Relaxed point defects in BeSiAs2 (Pna21)

Each is one defect in a periodic cell, named by the atoms that it adds and removes. Nearby atoms may have rearranged, and its site needn't be the most stable one. Unless it was free, the lattice is the bulk crystal's, which may come from another functional.

One interstitial H atom (As32Be16HSi16, charge +1), loosely relaxed in HSE06:
65
Lattice="-6.4919 -7.5182 6.2089 6.4919 -7.5182 6.2089 -6.4919 7.5182 6.2089" pbc="T T T"
Si -0.531 -0.959 3.119
As -0.499 -4.625 5.382
As -3.755 0.881 5.382
As -3.796 -2.744 5.481
As -0.553 -1.009 5.491
Be -5.941 -2.843 6.128
Si -5.949 -6.574 6.211
Si 0.546 -6.559 6.228
Si -2.7 -4.693 6.212
Si 3.776 -4.696 6.202
Be 0.566 -2.82 6.219
Be -2.677 -0.923 6.208
Si -5.955 0.959 6.21
Si -2.731 2.819 6.238
Be -5.928 4.705 6.215
As -5.823 -2.613 8.412
As -2.737 -8.375 8.488
As 3.763 -8.377 8.486
As 0.521 -2.872 8.485
As -2.68 -0.818 8.476
As -5.972 4.643 8.478
As -5.908 -6.544 8.584
As 0.559 -6.503 8.597
As -2.675 -4.75 8.586
As 3.749 -4.751 8.571
As -5.909 1.073 8.585
As -2.68 2.774 8.604
Si -3.779 -10.313 9.327
Si 2.717 -10.318 9.313
Si -0.536 -8.454 9.314
Be -3.788 -6.563 9.334
Be 2.675 -6.586 9.326
Be -0.547 -4.682 9.322
Si -0.492 -0.922 9.329
Be -3.79 0.96 9.33
Be -7.043 2.862 9.325
Be -7.231 -4.995 9.408
Si -3.642 -2.756 9.351
Si -7.054 -0.809 9.357
H -6.381 -3.623 9.452
As -0.515 -12.163 11.586
As -3.743 -6.633 11.592
As -7.016 -4.664 11.621
As -0.503 -4.619 11.584
As -10.239 0.885 11.591
As -3.75 0.877 11.589
As -3.806 -10.259 11.698
As -0.561 -8.514 11.691
As -10.292 -2.741 11.709
As -3.797 -2.743 11.71
As -7.052 -0.99 11.711
As -0.556 -1 11.697
Be -2.681 -8.446 12.42
Si -5.935 -6.593 12.443
Si -2.697 -4.697 12.434
Be -5.933 -2.821 12.406
Be -9.18 -0.921 12.434
Be -2.678 -0.92 12.432
As -2.738 -8.377 14.687
As -5.979 -2.873 14.682
As -5.905 -6.491 14.809
As -2.672 -4.746 14.805
Be -3.787 -6.558 15.534
Be -7.04 -4.68 15.521
Si -3.781 -10.308 15.552

One interstitial H atom (As32Be16HSi16, charge -1), loosely relaxed in HSE06:
65
Lattice="-6.4919 -7.5182 6.2089 6.4919 -7.5182 6.2089 -6.4919 7.5182 6.2089" pbc="T T T"
Si -0.547 -0.997 3.134
As -0.495 -4.634 5.383
As -3.749 0.849 5.372
As -3.81 -2.79 5.476
As -0.574 -1.03 5.504
Si 0.546 -6.583 6.203
Si -2.711 -4.754 6.206
Si 3.769 -4.716 6.2
Be -5.953 -2.83 6.186
Be 0.561 -2.828 6.224
Be -2.694 -0.969 6.225
Si -5.951 0.963 6.209
Si -2.714 2.794 6.207
Be -5.957 4.753 6.198
Si -5.729 -6.22 6.369
H -4.987 -4.96 6.995
As -2.735 -8.412 8.473
As 3.759 -8.423 8.469
As -5.98 -2.928 8.455
As 0.508 -2.884 8.49
As -2.723 -0.902 8.494
As -5.986 4.602 8.472
As 0.567 -6.531 8.58
As -2.662 -4.802 8.585
As 3.808 -4.789 8.579
As -5.927 0.979 8.587
As -2.695 2.733 8.576
As -5.945 -6.566 8.67
Si 2.711 -10.352 9.316
Si -3.787 -10.35 9.316
Si -0.531 -8.477 9.313
Be -3.805 -6.602 9.339
Be 2.694 -6.612 9.307
Be -7.045 -4.727 9.333
Be -0.544 -4.705 9.316
Si -3.774 -2.851 9.303
Si -7.014 -0.983 9.308
Be -3.8 0.907 9.316
Be -7.036 2.799 9.326
Si -0.534 -0.962 9.398
As -0.569 -12.103 11.525
As -10.178 0.813 11.536
As -3.743 -6.663 11.599
As -6.998 -4.642 11.596
As -0.494 -4.611 11.582
As -3.746 0.844 11.586
As -3.816 -10.276 11.693
As -0.547 -8.503 11.688
As -10.304 -2.778 11.69
As -3.788 -2.767 11.683
As -7.031 -1.023 11.685
As -0.464 -0.862 11.746
Be -2.672 -8.475 12.414
Si -5.954 -6.592 12.431
Si -2.695 -4.715 12.419
Be -5.908 -2.836 12.416
Be -9.156 -0.977 12.408
Be -2.613 -0.954 12.398
As -2.725 -8.426 14.674
As -5.981 -2.903 14.678
As -5.933 -6.544 14.802
As -2.674 -4.781 14.793
Si -3.78 -10.358 15.524
Be -3.788 -6.611 15.5
Be -7.062 -4.714 15.495
